Relaxed structures from a DFT study of interstitial H in amorphous In-Ga oxide (In:Ga = 1:2)

They can include metastable forms and reference structures, such as a clean host or a free molecule. Learned potentials proposed many of the starting structures, and made any amorphous part.

A periodic cell (Ga48HIn24O108, charge +1), relaxed in r2SCAN:
181
Lattice="13.0356 0 0 0 13.0356 0 0 0 13.0356" pbc="T T T"
Ga 10.876 0.352 0.082
O 1.03 1.779 0.122
O 1.106 6.488 0.111
O 3.881 2.771 0.154
O 6.425 4.661 0.306
O 4.296 10.951 0.307
O 6.193 8.802 0.426
O 11.152 2.087 0.597
O 8.822 8.277 0.664
Ga 9.987 9.797 0.713
O 3.844 5.648 0.78
O 3.321 8.49 0.948
In 2.833 1.066 0.995
Ga 12.849 2.797 1.031
Ga 4.781 4.103 1.061
In 2.383 10.432 1.255
In 5.723 12.196 1.269
O 7.175 2.324 1.407
Ga 7.879 4.109 1.386
In 10.356 6.829 1.395
O 0.495 9.416 1.366
O 10.976 12.506 1.695
Ga 0.915 5.823 1.825
O 1.569 12.457 1.806
O 0.983 3.97 1.918
O 8.896 10.695 1.878
O 10.962 8.765 1.999
O 9.086 5.335 2.067
In 7.382 9.21 2.119
O 4.375 0.34 2.292
O 12.197 6.124 2.304
In 4.133 7.09 2.258
O 7.589 12.993 2.449
Ga 9.33 12.334 2.605
O 4.759 3.739 2.845
O 6.094 10.793 2.796
In 12.804 12.807 2.801
O 12.533 1.898 2.861
Ga 12.499 9.2 2.902
O 5.941 6.171 3.025
O 2.262 6.342 3.009
O 2.318 1.787 3.06
Ga 7.66 1.806 3.147
O 2.961 10.63 3.284
O 7.54 3.813 3.404
O 9.529 1.568 3.522
Ga 1.063 3.07 3.548
O 4.981 8.433 3.588
In 2.829 12.667 3.619
O 12.557 10.903 3.669
Ga 4.606 10.149 3.793
O 7.818 8.329 3.934
Ga 11.135 2.582 4.04
Ga 8.829 5.195 3.964
Ga 5.917 4.638 4.12
O 10.02 6.695 4.159
In 3.978 2.423 4.266
O 12.911 8.088 4.326
In 12.048 6.105 4.402
In 6.827 12.092 4.404
O 12.634 3.863 4.478
Ga 6.262 7.376 4.482
O 9.281 12.156 4.451
O 6.689 1.116 4.616
Ga 2.671 5.636 4.68
O 2.294 3.804 4.85
O 10.049 3.996 4.752
O 0.975 12.845 4.775
Ga 9.356 8.206 4.958
O 7.351 5.825 5.196
O 4.317 6.128 5.223
O 3.562 0.635 5.311
O 5.075 11.095 5.285
Ga 0.375 11.16 5.289
Ga 9.417 0.76 5.415
O 10.465 9.612 5.375
O 11.21 1.316 5.481
O 5.362 3.44 5.46
O 1.145 6.137 5.621
O 7.568 10.565 5.646
O 1.55 9.855 5.782
Ga 0.998 8.024 5.89
Ga 9.316 10.97 6.044
O 5.934 8.137 6.226
Ga 1.954 0.747 6.319
O 8.568 2.186 6.309
In 0.478 4.239 6.413
O 11.685 5.6 6.407
O 0.681 2.05 6.592
In 6.492 2.105 6.566
Ga 9.72 3.571 6.554
Ga 6.047 9.992 6.595
O 2.834 8.014 6.731
O 12.312 11.285 6.75
O 9.099 7.59 6.776
Ga 4.462 7.098 6.919
O 9.297 12.624 6.919
Ga 12.037 1.518 7.115
Ga 7.427 6.12 7.11
Ga 11.439 9.694 7.178
Ga 2.746 9.854 7.237
O 2.079 12.104 7.248
O 12.628 8.248 7.258
O 6.201 0.207 7.432
O 8.931 4.996 7.386
Ga 10.343 6.297 7.369
O 5.642 5.713 7.542
O 3.197 1.489 7.648
O 11.184 3.114 7.625
O 4.469 10.49 7.692
In 4.195 12.664 7.7
O 9.731 10.087 7.794
O 7.072 10.115 8.237
O 0.687 4.367 8.432
Ga 8.473 8.815 8.399
O 6.422 3.181 8.454
In 7.974 12.625 8.5
O 12.141 0.505 8.625
In 0.368 11.751 8.557
O 3.296 4.378 8.667
O 7.552 7.167 8.719
O 4.593 7.862 8.802
Ga 5.147 4.486 8.856
O 1.968 9.665 8.931
Ga 2.895 2.572 9.008
O 10.873 6.142 9.131
O 8.761 1.505 9.184
O 12.095 10.155 9.21
In 11.852 4.265 9.343
In 0.269 8.397 9.267
O 1.846 7.077 9.588
Ga 1.767 5.237 9.704
In 5.555 10.526 9.704
Ga 7.736 2.898 9.76
Ga 6.035 7.268 9.833
O 4.27 12.333 9.804
Ga 3.19 8.382 9.921
In 10.581 0.876 10.001
O 9.427 8.545 10.019
O 9.493 12.063 10.122
O 6.842 12.19 10.232
O 1.455 12.377 10.151
O 4.297 2.493 10.299
O 1.672 2.532 10.441
O 8.324 4.524 10.448
O 5.638 5.492 10.381
In 10.44 10.259 10.53
In 9.46 6.5 10.613
O 10.984 2.891 10.659
O 0.042 5.285 10.757
O 6.356 8.864 10.765
O 3.843 9.991 10.898
In 5.227 0.721 11.058
Ga 2.851 11.612 11.166
In 0.815 0.835 11.347
O 6.837 2.217 11.267
O 2.708 4.918 11.32
O 12.921 8.332 11.363
O 3.85 7.612 11.546
O 11.861 0.167 11.581
Ga 3.099 3.157 11.589
Ga 6.973 5.076 11.629
Ga 8.107 12.067 11.608
O 7.714 6.793 11.687
Ga 12.657 6.597 11.975
O 3.236 0.245 12.078
H 12.742 4.358 12.063
O 8.567 10.339 12.11
Ga 7.579 8.624 12.202
O 10.831 6.518 12.338
O 1.537 10.744 12.323
O 9.132 0.447 12.448
Ga 10.581 3.359 12.392
Ga 2.874 6.382 12.458
O 11.285 10.304 12.497
Ga 0.037 9.723 12.621
O 6.605 13.03 12.645
Ga 4.497 9.149 12.656
Ga 7.744 1.708 12.806
O 8.855 3.449 12.893
O 12.202 4.215 12.895

A periodic cell (Ga48HIn24O108, charge +1), relaxed in HSE06:
181
Lattice="13.0356 0 0 0 13.0356 0 0 0 13.0356" pbc="T T T"
Ga 10.88 0.339 0.083
O 1.036 1.775 0.117
O 1.105 6.477 0.116
O 3.857 2.791 0.164
O 6.433 4.637 0.296
O 4.279 10.955 0.31
O 6.202 8.832 0.411
O 11.168 2.069 0.591
O 8.827 8.277 0.662
Ga 10.002 9.782 0.696
O 3.86 5.664 0.779
In 2.834 1.073 0.994
Ga 12.85 2.787 1.022
O 3.334 8.52 0.991
Ga 4.78 4.11 1.061
In 2.379 10.45 1.27
In 5.708 12.182 1.263
O 7.193 2.302 1.411
Ga 7.892 4.089 1.374
In 10.36 6.825 1.385
O 0.497 9.437 1.368
O 10.988 12.511 1.703
Ga 0.895 5.818 1.827
O 1.566 12.474 1.814
O 0.95 3.969 1.921
O 8.923 10.683 1.867
O 10.982 8.754 1.975
O 9.086 5.337 2.051
In 7.409 9.214 2.095
O 4.369 0.331 2.267
O 12.189 6.132 2.316
In 4.103 7.093 2.275
O 7.601 12.967 2.448
Ga 9.345 12.313 2.609
O 4.769 3.726 2.839
O 6.101 10.771 2.772
In 12.811 12.806 2.809
O 12.525 1.89 2.873
Ga 12.501 9.21 2.9
O 2.314 1.809 3.048
O 5.904 6.173 3.034
O 2.247 6.325 3.005
Ga 7.678 1.782 3.142
O 2.981 10.675 3.282
O 7.551 3.812 3.381
O 9.534 1.568 3.527
Ga 1.033 3.068 3.547
O 4.923 8.42 3.628
In 2.836 12.702 3.614
O 12.572 10.907 3.675
Ga 4.612 10.15 3.78
Ga 8.833 5.195 3.949
O 7.804 8.324 3.909
Ga 11.126 2.575 4.052
Ga 5.936 4.622 4.095
O 10.008 6.701 4.157
In 3.922 2.485 4.282
O 12.915 8.098 4.325
In 12.034 6.131 4.403
In 6.86 12.053 4.382
O 12.616 3.866 4.485
Ga 6.249 7.379 4.468
O 9.299 12.15 4.451
O 6.825 1.064 4.665
Ga 2.64 5.645 4.688
O 2.264 3.816 4.84
O 10.035 3.992 4.75
O 0.984 12.848 4.773
Ga 9.335 8.209 4.955
O 7.346 5.827 5.177
O 4.282 6.107 5.242
O 3.546 0.682 5.294
O 5.112 11.091 5.263
Ga 0.394 11.167 5.294
Ga 9.371 0.768 5.411
O 5.393 3.408 5.427
O 10.453 9.604 5.379
O 11.174 1.326 5.501
O 1.119 6.143 5.623
O 7.583 10.534 5.632
O 1.558 9.861 5.797
Ga 0.99 8.032 5.898
Ga 9.313 10.971 6.051
O 5.924 8.13 6.214
Ga 1.954 0.761 6.322
O 8.571 2.194 6.351
In 0.429 4.254 6.418
O 11.669 5.63 6.397
O 0.673 2.06 6.584
In 6.499 2.1 6.571
Ga 9.721 3.576 6.552
Ga 6.052 9.986 6.582
O 2.823 8.008 6.733
O 12.324 11.28 6.749
O 9.097 7.592 6.77
Ga 4.452 7.095 6.901
O 9.237 12.622 6.911
Ga 12.031 1.535 7.109
Ga 7.42 6.123 7.089
Ga 11.444 9.697 7.165
Ga 2.758 9.835 7.244
O 12.641 8.268 7.274
O 2.066 12.133 7.26
O 8.917 5 7.365
Ga 10.322 6.29 7.373
O 6.173 0.244 7.482
O 5.641 5.723 7.542
O 11.202 3.145 7.612
O 3.194 1.486 7.661
O 4.466 10.509 7.675
In 4.179 12.671 7.743
O 9.743 10.086 7.79
O 7.057 10.08 8.221
O 0.68 4.385 8.427
Ga 8.478 8.814 8.387
O 6.419 3.189 8.465
In 7.964 12.676 8.514
O 12.124 0.512 8.61
In 0.359 11.779 8.554
O 3.306 4.369 8.689
O 7.558 7.166 8.697
O 4.58 7.862 8.795
Ga 5.155 4.502 8.855
O 1.997 9.659 8.941
Ga 2.915 2.567 9.022
O 10.841 6.104 9.132
O 8.768 1.515 9.214
O 12.113 10.174 9.218
In 0.294 8.432 9.27
In 11.858 4.264 9.352
O 1.84 7.081 9.592
Ga 1.765 5.244 9.698
In 5.566 10.515 9.696
Ga 7.723 2.9 9.779
Ga 6.042 7.278 9.785
O 4.285 12.324 9.824
Ga 3.196 8.378 9.935
In 10.59 0.871 10.004
O 9.45 8.541 9.996
O 9.507 12.066 10.126
O 6.858 12.161 10.223
O 1.45 12.362 10.163
O 4.296 2.471 10.322
O 1.68 2.514 10.442
O 5.644 5.52 10.374
O 8.309 4.521 10.473
In 10.444 10.26 10.512
O 10.987 2.887 10.649
In 9.477 6.511 10.627
O 6.369 8.849 10.741
O 0.039 5.284 10.76
O 3.867 9.992 10.901
In 5.227 0.706 11.074
Ga 2.859 11.604 11.179
O 6.842 2.166 11.268
O 2.702 4.911 11.315
In 0.828 0.824 11.353
O 12.944 8.338 11.36
O 11.869 0.185 11.582
Ga 3.093 3.15 11.591
Ga 6.968 5.113 11.631
O 3.809 7.631 11.575
Ga 8.115 12.052 11.603
O 7.748 6.8 11.7
Ga 12.671 6.609 11.964
O 3.242 0.242 12.085
H 12.722 4.365 12.066
O 8.576 10.324 12.094
Ga 7.577 8.629 12.189
O 10.851 6.538 12.339
O 1.548 10.744 12.335
Ga 10.585 3.328 12.385
O 9.132 0.419 12.466
Ga 2.869 6.36 12.458
O 11.291 10.293 12.477
Ga 0.046 9.728 12.619
O 6.604 12.996 12.645
Ga 4.484 9.155 12.676
Ga 7.748 1.682 12.81
O 8.868 3.408 12.899
O 12.187 4.202 12.889

A periodic cell (Ga48HIn24O108, charge -1), relaxed in r2SCAN:
181
Lattice="13.0356 0 0 0 13.0356 0 0 0 13.0356" pbc="T T T"
Ga 11.112 0.381 0.112
O 3.983 2.719 0.128
O 1.147 6.438 0.115
O 6.479 4.653 0.33
O 4.349 10.915 0.304
O 6.188 8.725 0.45
O 11.428 2.19 0.45
Ga -0.001 3.124 0.642
H 12.783 13.02 0.576
O 3.889 5.609 0.731
O 8.815 8.262 0.673
Ga 9.961 9.815 0.743
In 2.909 1.06 1.019
Ga 4.824 4.06 1.036
O 3.348 8.474 0.952
In 2.415 10.395 1.275
In 5.752 12.175 1.29
O 7.261 2.313 1.412
Ga 7.949 4.091 1.386
In 10.371 6.832 1.368
O 0.522 9.362 1.408
O 10.777 12.54 1.73
Ga 0.947 5.878 1.849
O 1.733 12.433 1.816
O 0.995 4.006 1.904
O 8.83 10.629 1.944
O 10.942 8.769 2.028
O 9.114 5.338 2.095
In 4.18 7.057 2.211
In 7.336 9.155 2.154
O 4.431 0.326 2.342
O 12.232 6.193 2.315
In 12.79 12.771 2.514
O 7.516 12.976 2.492
Ga 9.233 12.294 2.636
O 4.792 3.704 2.829
O 6.078 10.768 2.834
Ga 12.492 9.196 2.921
O 2.325 1.789 3.008
O 12.535 1.796 2.993
O 5.945 6.134 3.027
O 2.315 6.355 3.007
Ga 7.648 1.79 3.173
O 2.961 10.572 3.317
O 7.562 3.795 3.416
Ga 0.978 2.988 3.481
O 9.491 1.543 3.578
O 5.022 8.401 3.561
O 12.57 10.944 3.605
In 2.848 12.629 3.643
Ga 4.603 10.101 3.823
Ga 8.853 5.167 3.991
O 7.809 8.282 3.958
Ga 11.138 2.509 4.051
Ga 5.944 4.595 4.108
O 10.03 6.666 4.211
In 3.945 2.429 4.25
In 12.067 6.106 4.416
O 12.902 8.103 4.364
O 12.626 3.886 4.45
Ga 6.245 7.328 4.506
In 6.786 12.074 4.454
O 9.201 12.13 4.489
O 6.677 1.105 4.651
Ga 2.689 5.633 4.678
O 2.267 3.8 4.795
O 10.051 3.946 4.772
O 1.05 12.806 4.835
Ga 9.35 8.191 4.967
O 7.343 5.795 5.197
O 4.322 6.144 5.249
O 3.589 0.643 5.299
O 5.049 11.049 5.321
Ga 0.33 11.169 5.257
Ga 9.387 0.733 5.45
O 10.463 9.589 5.39
O 11.165 1.305 5.545
O 5.346 3.432 5.456
O 1.173 6.149 5.624
O 7.548 10.539 5.694
O 1.507 9.868 5.797
Ga 1.011 8.032 5.929
Ga 9.309 10.934 6.071
O 5.951 8.123 6.246
Ga 1.979 0.687 6.32
O 8.536 2.153 6.353
In 0.52 4.196 6.353
O 11.698 5.586 6.416
O 0.704 2.008 6.566
In 6.457 2.088 6.583
Ga 9.722 3.514 6.569
Ga 6.033 9.974 6.647
O 2.877 8.08 6.715
O 9.051 7.558 6.772
O 12.321 11.241 6.776
Ga 4.468 7.121 6.952
O 9.298 12.585 6.955
Ga 12.071 1.492 7.13
Ga 7.435 6.139 7.11
Ga 11.473 9.65 7.243
Ga 10.312 6.258 7.329
O 12.652 8.198 7.31
Ga 2.711 9.919 7.258
O 2.138 12.053 7.319
O 6.207 0.18 7.447
O 8.903 4.957 7.353
O 5.657 5.716 7.546
O 3.227 1.472 7.642
O 11.187 3.082 7.644
O 4.477 10.487 7.75
O 9.745 10.036 7.806
In 4.21 12.66 7.792
O 7.082 10.119 8.283
O 0.736 4.319 8.355
Ga 8.47 8.816 8.448
O 6.371 3.142 8.493
In 7.971 12.587 8.529
O 12.161 0.452 8.616
O 3.328 4.349 8.649
In 0.389 11.657 8.606
O 7.565 7.16 8.757
O 4.666 7.889 8.818
Ga 5.154 4.505 8.857
O 1.913 9.647 8.943
Ga 2.901 2.551 9.011
O 10.77 6.126 9.092
O 8.726 1.496 9.185
O 12.104 10.053 9.246
In 11.9 4.304 9.302
O 2.006 7.059 9.408
In 0.254 8.206 9.37
Ga 1.8 5.242 9.618
Ga 7.715 2.887 9.779
In 5.574 10.551 9.759
Ga 6.066 7.273 9.903
Ga 3.216 8.398 9.892
O 4.3 12.337 9.877
In 10.564 0.921 9.958
O 9.371 8.584 10.097
O 9.506 12.047 10.118
O 1.47 12.327 10.197
O 1.55 2.489 10.277
O 6.872 12.198 10.284
O 4.17 2.43 10.403
O 5.609 5.485 10.4
O 0.038 5.655 10.396
O 8.29 4.517 10.456
O 10.973 2.961 10.599
In 9.424 6.509 10.603
In 10.474 10.262 10.581
O 6.344 8.895 10.826
O 3.843 9.97 10.904
In 5.222 0.748 11.154
Ga 2.848 11.578 11.234
In 0.749 0.841 11.279
O 6.853 2.229 11.312
O 2.584 4.825 11.312
O 11.834 0.188 11.429
O 3.835 7.576 11.53
O 12.942 8.183 11.454
Ga 6.95 5.058 11.638
O 7.639 6.804 11.642
Ga 8.179 12.108 11.641
Ga 2.861 3.031 11.683
Ga 12.616 6.303 12.04
O 3.267 0.187 12.141
Ga 7.6 8.632 12.229
O 8.588 10.368 12.18
Ga 10.668 3.483 12.347
O 10.746 6.572 12.307
O 9.257 0.486 12.445
Ga 2.875 6.3 12.407
O 1.559 10.645 12.352
O 11.313 10.252 12.539
Ga 4.513 9.109 12.643
Ga 0.061 9.592 12.648
O 6.675 0.002 12.688
Ga 7.855 1.708 12.809
O 12.182 4.497 12.772
O 1.353 2.131 12.866
O 8.947 3.439 12.912

A periodic cell (Ga48HIn24O108, charge -1), relaxed in HSE06:
181
Lattice="13.0356 0 0 0 13.0356 0 0 0 13.0356" pbc="T T T"
Ga 11.116 0.378 0.115
O 3.966 2.734 0.139
O 1.142 6.422 0.121
O 6.485 4.633 0.319
O 4.326 10.922 0.312
O 6.196 8.766 0.431
O 11.445 2.18 0.453
Ga 0.002 3.131 0.615
H 12.79 12.99 0.576
O 3.901 5.626 0.738
O 8.816 8.262 0.678
Ga 9.976 9.798 0.72
In 2.912 1.069 1.018
Ga 4.822 4.07 1.038
O 3.358 8.501 0.997
In 2.406 10.417 1.287
In 5.739 12.161 1.287
O 7.273 2.291 1.414
Ga 7.956 4.072 1.376
In 10.372 6.828 1.365
O 0.522 9.378 1.403
O 10.781 12.557 1.739
O 1.73 12.456 1.821
O 0.958 3.999 1.907
Ga 0.925 5.866 1.852
O 8.855 10.631 1.915
O 10.957 8.762 2.007
O 9.112 5.337 2.079
In 7.37 9.165 2.128
In 4.145 7.059 2.237
O 4.428 0.32 2.318
O 12.222 6.2 2.329
In 12.789 12.774 2.51
O 7.516 12.952 2.492
Ga 9.24 12.283 2.636
O 4.796 3.7 2.826
O 6.086 10.74 2.812
Ga 12.494 9.206 2.914
O 2.323 1.815 2.994
O 12.525 1.774 3.035
O 5.91 6.141 3.039
O 2.294 6.335 3.007
Ga 7.653 1.77 3.171
O 2.979 10.62 3.311
O 7.566 3.794 3.395
Ga 0.947 2.981 3.48
O 9.485 1.543 3.587
O 4.954 8.385 3.611
O 12.591 10.951 3.602
In 2.854 12.666 3.636
Ga 4.605 10.104 3.811
O 7.801 8.285 3.934
Ga 8.855 5.165 3.977
Ga 11.124 2.5 4.069
Ga 5.956 4.588 4.09
O 10.018 6.671 4.201
In 3.896 2.487 4.264
In 12.055 6.13 4.419
O 12.902 8.117 4.362
In 6.809 12.041 4.433
O 12.607 3.89 4.455
Ga 6.241 7.34 4.492
O 9.207 12.125 4.486
O 6.777 1.059 4.691
Ga 2.653 5.639 4.687
O 2.233 3.809 4.793
O 10.034 3.941 4.772
O 1.074 12.808 4.843
Ga 9.336 8.191 4.963
O 7.339 5.801 5.18
O 3.577 0.693 5.281
O 4.281 6.117 5.272
O 5.078 11.049 5.3
Ga 0.352 11.177 5.254
Ga 9.34 0.74 5.447
O 5.372 3.406 5.429
O 10.449 9.587 5.388
O 11.124 1.315 5.568
O 1.141 6.158 5.622
O 7.555 10.515 5.678
O 1.517 9.874 5.808
Ga 1.003 8.043 5.933
Ga 9.3 10.936 6.071
O 5.938 8.117 6.233
Ga 1.985 0.697 6.322
O 8.529 2.162 6.388
In 0.478 4.207 6.353
O 11.683 5.614 6.405
O 0.696 2.01 6.564
In 6.456 2.084 6.587
Ga 9.717 3.516 6.568
Ga 6.034 9.969 6.633
O 2.859 8.075 6.724
O 9.059 7.561 6.767
O 12.335 11.247 6.766
Ga 4.453 7.117 6.93
O 9.237 12.583 6.944
Ga 12.063 1.507 7.124
Ga 7.429 6.135 7.092
Ga 11.477 9.666 7.225
O 8.893 4.962 7.335
Ga 10.298 6.249 7.339
O 12.662 8.229 7.323
Ga 2.719 9.911 7.267
O 2.132 12.072 7.335
O 6.181 0.217 7.502
O 5.656 5.728 7.548
O 11.198 3.107 7.631
O 3.224 1.464 7.657
O 4.477 10.504 7.734
O 9.755 10.042 7.796
In 4.199 12.664 7.838
O 0.732 4.332 8.344
O 7.069 10.079 8.263
Ga 8.481 8.812 8.426
O 6.373 3.155 8.503
In 7.966 12.638 8.543
O 12.141 0.461 8.604
In 0.38 11.7 8.597
O 3.338 4.346 8.674
O 7.575 7.156 8.73
O 4.644 7.884 8.808
Ga 5.162 4.519 8.86
Ga 2.919 2.551 9.021
O 1.95 9.646 8.959
O 10.756 6.08 9.097
O 8.738 1.505 9.213
O 12.121 10.093 9.246
In 11.907 4.288 9.308
O 1.985 7.063 9.441
In 0.288 8.277 9.365
Ga 1.789 5.243 9.623
Ga 7.703 2.886 9.799
Ga 6.071 7.282 9.839
In 5.591 10.533 9.75
Ga 3.222 8.387 9.912
O 4.319 12.323 9.901
In 10.573 0.917 9.969
O 9.416 8.571 10.051
O 9.523 12.05 10.123
O 1.467 12.313 10.207
O 1.563 2.474 10.275
O 6.893 12.158 10.272
O 4.173 2.408 10.418
O 5.627 5.518 10.393
O 0.043 5.589 10.426
O 8.281 4.508 10.481
O 10.978 2.952 10.6
In 9.457 6.52 10.617
In 10.476 10.26 10.559
O 6.372 8.867 10.789
O 3.875 9.967 10.91
In 5.219 0.733 11.17
Ga 2.858 11.569 11.242
In 0.771 0.834 11.282
O 6.857 2.173 11.311
O 2.595 4.819 11.312
O 11.852 0.216 11.436
O 12.964 8.181 11.436
Ga 6.956 5.1 11.642
O 3.798 7.594 11.564
Ga 8.187 12.088 11.636
Ga 2.866 3.027 11.68
O 7.701 6.806 11.668
Ga 12.623 6.302 12.032
O 3.264 0.187 12.145
Ga 7.597 8.63 12.219
O 8.602 10.344 12.154
Ga 10.669 3.455 12.348
O 10.769 6.602 12.315
Ga 2.871 6.283 12.413
O 1.574 10.632 12.354
O 9.255 0.46 12.456
O 11.32 10.232 12.512
Ga 0.072 9.586 12.638
Ga 4.494 9.118 12.67
O 6.671 12.998 12.684
Ga 7.856 1.681 12.812
O 12.152 4.5 12.787
O 1.355 2.132 12.856
O 8.956 3.399 12.921

A periodic cell (Ga48HIn24O108, charge +1), relaxed in r2SCAN:
181
Lattice="13.0356 0 0 0 13.0356 0 0 0 13.0356" pbc="T T T"
Ga 10.889 0.401 0.075
O 1.082 1.907 0.067
O 3.897 2.761 0.145
O 1.15 6.46 0.122
O 12.043 4.475 0.179
O 6.408 4.695 0.319
O 4.245 10.975 0.28
O 6.169 8.853 0.414
O 11.241 2.118 0.54
O 8.759 8.335 0.663
Ga 9.97 9.836 0.71
O 3.788 5.629 0.803
Ga 12.886 2.938 0.95
In 2.812 1.081 0.997
O 3.334 8.492 0.952
Ga 4.772 4.094 1.063
In 5.689 12.22 1.243
In 10.187 6.892 1.317
In 2.343 10.411 1.253
O 7.131 2.336 1.407
Ga 7.859 4.114 1.394
O 0.487 9.342 1.385
H 12.036 5.25 1.651
O 10.97 12.537 1.687
Ga 1.162 5.838 1.828
O 1.542 12.46 1.786
O 8.905 10.704 1.914
O 1.065 4.003 1.95
O 10.937 8.727 1.984
O 9.092 5.332 2.078
In 7.339 9.255 2.137
O 12.26 6.042 2.227
In 4.214 7.11 2.227
O 4.355 0.35 2.295
O 7.589 13.011 2.451
Ga 9.329 12.363 2.605
O 6.072 10.85 2.781
In 12.787 12.823 2.799
O 12.543 1.927 2.864
O 4.745 3.753 2.855
Ga 12.47 9.183 2.904
O 5.976 6.169 3.02
O 2.315 1.772 3.069
Ga 7.647 1.815 3.142
O 2.352 6.423 3.074
O 2.952 10.612 3.275
O 7.537 3.819 3.407
O 9.524 1.571 3.512
O 5.11 8.477 3.507
Ga 1.065 3.053 3.555
In 2.806 12.651 3.609
O 12.531 10.89 3.654
Ga 4.606 10.158 3.781
O 7.873 8.314 3.908
Ga 11.136 2.571 4.031
Ga 8.833 5.183 3.98
Ga 5.904 4.65 4.135
O 10.059 6.672 4.152
In 4.005 2.386 4.253
O 12.902 8.008 4.285
In 12.05 6.054 4.447
In 6.818 12.116 4.402
O 12.643 3.895 4.467
Ga 6.312 7.383 4.476
O 9.293 12.164 4.452
O 6.636 1.141 4.597
Ga 2.716 5.628 4.72
O 10.062 3.987 4.76
O 0.956 12.816 4.768
O 2.308 3.799 4.852
Ga 9.394 8.193 4.952
O 7.369 5.825 5.194
O 4.369 6.136 5.216
O 3.548 0.609 5.302
Ga 0.328 11.143 5.288
O 5.07 11.095 5.276
Ga 9.427 0.755 5.421
O 10.486 9.603 5.382
O 11.211 1.323 5.487
O 5.348 3.444 5.467
O 1.168 6.124 5.636
O 7.568 10.578 5.626
O 1.502 9.833 5.769
Ga 0.989 8.004 5.902
Ga 9.322 10.962 6.039
O 5.954 8.154 6.204
Ga 1.946 0.715 6.317
O 8.562 2.18 6.293
In 0.522 4.208 6.413
O 11.698 5.555 6.445
O 0.669 2.02 6.548
In 6.488 2.114 6.57
Ga 9.731 3.55 6.57
Ga 6.046 10.008 6.587
O 2.864 8.037 6.687
O 9.105 7.568 6.762
O 12.304 11.268 6.779
Ga 4.488 7.126 6.919
O 9.306 12.618 6.921
Ga 12.039 1.497 7.133
Ga 7.451 6.127 7.111
Ga 11.448 9.669 7.224
Ga 2.715 9.868 7.229
O 12.626 8.212 7.28
O 2.077 12.071 7.252
O 6.207 0.213 7.428
O 8.932 4.98 7.386
Ga 10.35 6.283 7.377
O 5.664 5.732 7.54
O 3.18 1.473 7.641
O 11.167 3.075 7.665
O 4.455 10.497 7.685
In 4.196 12.666 7.708
O 9.726 10.079 7.788
O 7.064 10.127 8.225
O 0.716 4.283 8.42
Ga 8.461 8.836 8.413
O 6.426 3.191 8.458
In 7.994 12.656 8.506
O 12.151 0.49 8.646
O 3.313 4.374 8.639
In 0.375 11.698 8.59
O 7.569 7.173 8.728
Ga 5.153 4.502 8.845
O 4.615 7.888 8.787
O 1.918 9.642 8.916
Ga 2.897 2.577 8.992
O 10.854 6.141 9.135
O 8.778 1.538 9.19
O 12.09 10.092 9.234
In 0.229 8.29 9.346
In 11.87 4.256 9.361
O 1.901 7.059 9.5
Ga 1.764 5.229 9.682
In 5.548 10.553 9.691
Ga 7.738 2.919 9.771
Ga 6.04 7.286 9.836
O 4.27 12.344 9.813
Ga 3.185 8.39 9.888
In 10.598 0.932 10.031
O 9.388 8.584 10.046
O 9.51 12.096 10.133
O 6.853 12.209 10.223
O 1.443 12.345 10.184
O 4.283 2.487 10.302
O 1.668 2.518 10.41
O 5.623 5.511 10.375
O 8.302 4.546 10.47
O 0.059 5.347 10.639
In 9.419 6.521 10.585
In 10.44 10.281 10.55
O 10.988 2.951 10.733
O 6.353 8.899 10.746
O 3.833 9.992 10.877
In 5.222 0.735 11.057
Ga 2.829 11.588 11.21
In 0.815 0.846 11.341
O 6.838 2.232 11.271
O 2.718 4.9 11.296
O 12.891 8.137 11.432
O 3.851 7.619 11.528
O 11.872 0.156 11.581
Ga 3.061 3.13 11.594
Ga 6.947 5.104 11.636
Ga 8.113 12.103 11.606
O 7.672 6.829 11.682
O 3.189 0.245 12.085
Ga 12.598 6.295 12.093
O 8.567 10.38 12.13
Ga 7.554 8.671 12.185
O 10.729 6.514 12.323
O 1.518 10.633 12.316
Ga 2.892 6.364 12.412
O 9.132 0.469 12.468
Ga 10.621 3.504 12.47
O 11.299 10.245 12.503
O 6.595 0.01 12.638
Ga 4.471 9.169 12.637
Ga 0.033 9.563 12.617
Ga 7.757 1.743 12.81
O 8.864 3.446 12.937
